Relaxed crystal structures

Na2LiSb (F-43m), relaxed in PBE:
{"group": "F-43m", "cell": {"a": 7.21}, "sites": [["Sb", "4a", 0, 0, 0], ["Na", "4b", 0.5, 0.5, 0.5], ["Na", "4c", 0.25, 0.25, 0.25], ["Li", "4d", 0.75, 0.75, 0.75]]}

CsNa2Sb (Fm-3m), relaxed in PBE:
{"group": "Fm-3m", "cell": {"a": 8.139}, "sites": [["Sb", "4a", 0, 0, 0], ["Cs", "4b", 0.5, 0.5, 0.5], ["Na", "8c", 0.25, 0.25, 0.25]]}

K2Na3LiSb2 (P-4m2), relaxed in r2SCAN:
{"group": "P-4m2", "cell": {"a": 5.363, "c": 7.616}, "sites": [["Li", "1a", 0, 0, 0], ["Na", "1b", 0.5, 0.5, 0], ["Na", "1c", 0.5, 0.5, 0.5], ["Na", "1d", 0, 0, 0.5], ["Sb", "2g", 0, 0.5, 0.2418], ["K", "2g", 0, 0.5, 0.757]]}

K2Na3LiSb2 (R3m), relaxed in r2SCAN:
{"group": "R3m", "cell": {"a": 5.383, "c": 26.218}, "sites": [["Sb", "3a", 0, 0, 0.0023], ["Li", "3a", 0, 0, 0.1216], ["K", "3a", 0, 0, 0.248], ["Na", "3a", 0, 0, 0.3756], ["Sb", "3a", 0, 0, 0.4985], ["Na", "3a", 0, 0, 0.626], ["K", "3a", 0, 0, 0.7513], ["Na", "3a", 0, 0, 0.8743]]}

Na2LiSb (P63/mmc), relaxed in PBE:
{"group": "P6_3/mmc", "cell": {"a": 4.993, "c": 9.691}, "sites": [["Li", "2b", 0, 0, 0.25], ["Sb", "2c", "1/3", "2/3", 0.25], ["Na", "4f", "1/3", "2/3", 0.5863]]}

NaMgSb (F-43m), relaxed in r2SCAN:
{"group": "F-43m", "cell": {"a": 6.832}, "sites": [["Sb", "4a", 0, 0, 0], ["Na", "4b", 0.5, 0.5, 0.5], ["Mg", "4c", 0.25, 0.25, 0.25]]}
